Relaxed structures from a DFT study of a Si dangling bond (backed by two O and one Si) near the interface of SiO2 on Si0.75Ge0.25(110) strained to Si

They can include metastable forms and reference structures, such as a clean host or a free molecule. Learned potentials proposed many of the starting structures, and made any amorphous part.

A reaction's end (Ge24H6O73Si128), relaxed in HSE06:
231
Lattice="10.8886 0 0 0 11.5491 0 -0.1192 0.8476 31.2664" pbc="T T T"
Si 1.491 0.328 0.638
Si 7.931 2.175 0.645
Si 1.512 4.103 0.552
Si 7.962 6.087 0.631
Si 2.863 6.05 0.671
Si 1.461 7.909 0.667
Si 2.723 9.889 0.725
Si 2.9 2.208 0.782
Si 6.68 4.146 0.845
Si 6.705 8.042 0.846
Si 8.062 9.944 0.808
Si 6.628 0.23 0.86
Si -0.002 0.313 2.515
Si 9.493 2.213 2.464
Si 0.016 4.131 2.458
Si 9.488 6.03 2.466
Ge 0.008 7.957 2.579
Si 9.536 9.934 2.617
Si 4.023 6.053 2.709
Si 3.987 9.914 2.706
Si 5.346 0.256 2.789
Si 4.046 2.187 2.794
Ge 5.401 4.132 2.82
Ge 5.389 8 2.799
Si 1.231 0.277 4.547
Si 8.157 2.201 4.468
Si 1.279 4.169 4.49
Si 8.198 6.049 4.495
Si 6.782 0.297 4.621
Ge 2.607 2.206 4.648
Si 2.664 6.053 4.6
Si 1.295 7.949 4.615
Ge 2.639 9.909 4.645
Ge 8.181 9.911 4.6
Si 6.856 4.136 4.667
Si 6.822 7.95 4.674
Si 10.845 0.249 6.512
Ge 9.461 2.174 6.482
Ge -0.025 4.157 6.496
Si 4.078 6.048 6.5
Si 9.492 6.095 6.465
Si 5.455 0.263 6.563
Ge 4.073 2.214 6.593
Si 5.467 4.151 6.558
Si 5.43 7.976 6.57
Si 10.858 7.985 6.55
Si 4.081 9.904 6.567
Si 9.507 9.894 6.579
Ge 8.119 6.067 8.423
Ge 1.341 0.271 8.472
Si 6.787 0.27 8.491
Si 2.697 2.226 8.533
Si 8.119 2.194 8.47
Si 1.33 4.111 8.481
Si 6.769 4.106 8.494
Ge 2.713 6.055 8.469
Si 1.333 8.002 8.472
Si 6.743 8.012 8.523
Si 2.736 9.877 8.501
Si 8.141 9.903 8.494
Si 9.483 2.19 10.393
Si -0.016 4.087 10.409
Si 4.071 6.09 10.427
Ge 9.542 6.066 10.398
Si 0.015 8.026 10.424
Si 9.509 9.904 10.408
Si -0.04 11.824 10.438
Ge 5.399 11.819 10.446
Si 4.004 2.206 10.466
Ge 5.411 4.128 10.459
Si 5.424 7.991 10.475
Si 4.03 9.864 10.468
Si 8.129 2.195 12.322
Ge 2.668 6.069 12.349
Si 2.675 2.191 12.395
Si 1.312 4.102 12.352
Si 6.779 4.096 12.411
Ge 8.132 6.055 12.386
Si 1.3 8.027 12.399
Si 6.74 7.995 12.428
Si 2.703 9.903 12.413
Ge 8.158 9.903 12.381
Si 1.341 11.808 12.357
Si 6.772 11.839 12.404
Si 4.058 2.176 14.299
Ge 9.514 2.219 14.258
Si 5.425 4.079 14.328
Si 0.004 4.157 14.299
Ge 4.093 6.07 14.329
Si 9.529 6.069 14.308
Si -0.029 7.983 14.345
Ge 0.011 11.78 14.348
Si 5.416 11.827 14.326
Si 5.422 8.035 14.383
Si 4.029 9.922 14.381
Si 9.48 9.862 14.369
Si 2.773 2.174 16.25
Si 1.457 4.108 16.152
Ge 8.098 6.066 16.216
Ge 8.188 2.193 16.279
Si 6.744 4.105 16.261
Si 2.717 6.052 16.261
Si 8.075 9.903 16.255
Si 1.362 11.848 16.33
Si 6.743 11.817 16.267
Ge 1.268 7.973 16.375
Si 6.69 8.018 16.372
Si 2.696 9.907 16.355
Si 0.195 4.218 18.073
Si 9.547 5.99 18.081
Si 4.108 2.184 18.198
Si 9.676 2.343 18.176
Si 5.439 4.113 18.223
Si 4.021 5.992 18.204
Si 9.41 9.949 18.159
Si -0.058 11.805 18.228
Si 5.42 11.786 18.221
Si 5.297 7.934 18.35
Si 10.731 8.011 18.366
Si 3.981 9.941 18.358
H 3.179 2.18 19.367
O 8.651 2.756 19.401
O 8.619 5.5 19.365
O 1.058 4.342 19.49
O 8.513 10.161 19.531
O 6.398 4.105 19.569
O 3.089 6.012 19.557
O 0.797 11.531 19.628
O 6.383 11.732 19.556
O 3.048 10.172 19.734
O 6.137 7.682 19.766
Si 7.97 4.13 19.93
Si 1.91 5.355 20.432
Si 7.414 10.877 20.454
Si 1.776 10.688 20.568
Si 10.805 7.753 20.772
O 0.996 6.524 21.051
O 1.062 9.302 21.242
Si 6.174 8.176 21.297
O 6.668 9.713 21.294
O 8.234 4.134 21.5
O 8.069 11.906 21.513
O 2.549 4.525 21.657
O 1.988 11.516 21.925
O 4.7 8.159 21.986
H 0.929 9.445 22.192
O 7.077 7.22 22.261
O 3.115 2.131 22.596
O 4.987 3.981 22.594
Si 3.389 3.718 22.737
Si 8.729 4.58 22.946
Si 7.71 0.815 23.017
O 9.232 6.121 23.031
O 6.625 1.999 23.059
Si 2.108 1.014 23.159
O 9.964 3.672 23.423
Si 8.18 7.28 23.46
Si 6.104 3.409 23.63
Si 4.523 8.305 23.585
O 0.724 1.677 23.655
O 8.49 8.874 23.657
O 9.058 1.224 23.783
O 7.031 11.134 23.781
O 7.392 4.362 23.853
O 3.327 9.32 23.916
Si 10.212 2.268 24.18
O 4.118 6.865 24.216
O 5.9 8.857 24.236
O 2.959 4.079 24.266
Si 7.28 9.688 24.405
O 2.711 11.771 24.436
O 0.881 9.966 24.604
Si 2.454 10.246 24.909
O 7.882 6.867 25.026
H 0.392 9.248 25.007
O 5.348 3.271 25.064
Si 3.902 3.808 25.563
O 10.115 2.537 25.782
Si 3.625 6.701 25.752
O 2.025 6.968 25.874
O 7.624 9.918 25.966
O 10.316 7.17 26.142
O 9.098 4.896 26.333
O 4.016 5.24 26.317
Si 8.833 6.489 26.28
O 3.242 2.698 26.515
O 2.862 9.985 26.455
H 6.716 12.264 26.46
O 4.399 7.848 26.571
Si 9.473 3.452 26.953
Si 0.826 7.042 26.953
Si 6.789 10.896 26.969
O 5.309 10.303 27.124
Si 4.092 9.28 27.254
O 8.14 2.824 27.635
O 8.142 7.041 27.628
O 1.384 1.314 27.816
O 0.898 5.777 27.919
O 1.016 8.325 27.901
Si 2.656 2.293 27.952
O 10.496 3.6 28.199
O 7.485 10.877 28.426
O 9.872 12.034 28.563
O 2.184 3.639 28.72
O 9.691 9.441 28.721
O 3.762 1.51 28.835
Si 0.804 4.469 28.834
O 3.886 8.915 28.818
O 7.378 4.97 28.929
Si 7.462 3.376 29.001
Si 7.429 6.566 28.991
Si 0.543 12.133 28.983
O 5.943 2.857 29.089
O 5.925 7.165 29.078
Si 0.362 9.196 29.076
O 1.117 10.626 29.14
Si 8.931 10.82 29.095
Si 4.771 8.01 29.84
Si 4.808 2.083 29.924
O 8.313 2.94 30.32
O 8.313 6.994 30.292
O 0.661 1.332 30.412
O 0.557 4.859 30.381
O 0.483 8.53 30.536
O 3.77 7.015 30.636
O 8.834 10.912 30.696
O 5.519 0.926 30.794
O 3.992 3.059 30.919
O 5.515 9.011 30.861
H 3.551 10.754 30.854
H 5.581 5.036 30.999
